Computed properties of Co2Pt4AuNi (P4mm)

This crystal was derived from Co2Pt4AuCu (P4mm; itself a constructed crystal) by replacing Cu by Ni.

Method
PBEsol: plane-wave DFT (our DFT code), gave the structure
HSE06: hybrid DFT (our DFT code), at the PBEsol geometry
PET-OMat-S: machine-learned potential, relaxed for itself
MS1: meta-GGA DFT (VASP), at the PBEsol geometry

Computing times, on virtual CPUs of a shared AMD EPYC server
Method | k-points | One run
PBEsol (our DFT code) | 15×15×3 | 2.1 min on 1 CPU
MS1 (VASP) | 15×15×3 | not given
r2SCAN (VASP) | 15×15×3 | not given
HSE06 (our DFT code) | 12×12×3 | 3.3 min on 16 CPUs
HSE12 (our DFT code) | 12×12×3 | 78 s on 16 CPUs
PET-OMat-S | n/a | 1 s on 1 CPU
PBEsol+DMFT (w2dynamics) | 14×14×2 | not given
One run is the wall time to compute the 8-atom cell from scratch, at fixed geometry with those k-points, plus any analysis of its bands, orbitals and charges, which differs between methods. DMFT's k-points and times are for primitive cells, which can have fewer atoms, and one run covers its bands and all the iterations of its loop.

HSE06 tends to make a metal's bands too wide and its moments too large, so a GGA is often nearer to measurement. MS1 is a meta-GGA “made simple”, with one fitted parameter. The density of states is a broadened average over interpolated bands, and can be 20% or more from the value at the Fermi level itself. Bulk Co2Pt4AuNi was computed with parallel spins. At its relaxed geometry under PBEsol, the lower of two antiparallel starts ends within 15 meV per magnetic atom, so the true order is left open.

Structure
Tetragonal, P4mm (No. 99), with a = 2.705 Å, c = 14.979 Å
Co 1a (0, 0, 0.9994), 1a (0, 0, 0.2410)
Ni 1a (0, 0, 0.7616)
Pt 1b (1/2, 1/2, 0.1196), 1b (1/2, 1/2, 0.3562), 1b (1/2, 1/2, 0.6456), 1b (1/2, 1/2, 0.8813)
Au 1a (0, 0, 0.5015)

Properties
Property | Method and value
Formation energy (eV/atom) | PBEsol gives −0.039, PET-OMat-S gives −0.061
Spin moment per atom (μB) | PBEsol gives 0.73, HSE06 gives 0.85, MS1 gives 0.78
Volume per atom (Å³) | PBEsol gives 13.70, PET-OMat-S gives 14.26
Bulk modulus (GPa) | PET-OMat-S gives 187
Density of states at E_F (states/eV per atom) | PBEsol gives 1.14, HSE06 gives 0.38, MS1 gives 0.67

It has no band gap in PBEsol, and the states at the Fermi level are mainly Co d, Pt d and Ni d. It has none in HSE06 or HSE12 either. Dynamical mean-field theory (PBEsol+DMFT in w2dynamics; U = 7.3 eV and J = 0.88 eV on Co d; U = 8.5 eV and J = 0.93 eV on Ni d) describes the paramagnet at 600 K. Such results depend on U and J. The paramagnet is a metal whose quasiparticles are damped, so its mass enhancement is rough. It has a mass enhancement of 2.6 and unscreened d moments of up to 1.4 μB.

Stability
At 0 K, PET-OMat-S finds no imaginary vibration at the zone centre.